Relaxed surfaces of NbAs (I41md)

Miller indices refer to the conventional cell with roughly a = 3.5 Å, c = 11.7 Å. A slab's termination, or an adsorbate's site, needn't be the most stable one. Unless it was free, the lattice is the bulk crystal's, which may come from another functional.

A (001) slab (4 As and 4 Nb atoms), relaxed in r2SCAN with the first 4 atoms held:
8
Lattice="3.4582 0 0 0 3.4582 0 0 0 24.5696" pbc="T T F"
As 0 0 6.104
Nb 1.729 1.729 7.099
As 0 1.729 9.081
Nb 1.729 0 10.048
As 1.729 1.729 12.017
Nb 0 0 12.998
As 1.729 0 14.993
Nb 0 1.729 15.763

A (001) slab with H added as an adsorbate (16 As, 1 H and 16 Nb atoms), relaxed in r2SCAN with the first 16 atoms held:
33
Lattice="6.9164 0 0 0 6.9164 0 0 0 24.5696" pbc="T T F"
As 0 0 6.104
As 3.458 0 6.104
As 0 3.458 6.104
As 3.458 3.458 6.104
Nb 1.729 1.729 7.099
Nb 5.187 1.729 7.099
Nb 1.729 5.187 7.099
Nb 5.187 5.187 7.099
As 0 1.729 9.081
As 3.458 1.729 9.081
As 0 5.187 9.081
As 3.458 5.187 9.081
Nb 1.729 0 10.048
Nb 5.187 0 10.048
Nb 1.729 3.458 10.048
Nb 5.187 3.458 10.048
As 1.729 1.729 12.021
As 5.187 1.729 12.016
As 1.729 5.187 12.007
As 5.187 5.187 12.02
Nb 3.478 3.459 13.001
Nb 6.897 3.459 13.001
Nb 3.478 6.915 13.001
Nb 6.897 6.915 13.001
As 1.729 3.52 14.902
As 1.729 6.855 14.902
As 5.187 0.103 15.085
As 5.187 3.355 15.085
Nb 3.511 5.187 15.665
Nb 6.863 5.187 15.665
Nb 0.198 1.729 15.864
Nb 3.26 1.729 15.864
H 1.729 1.729 17.092
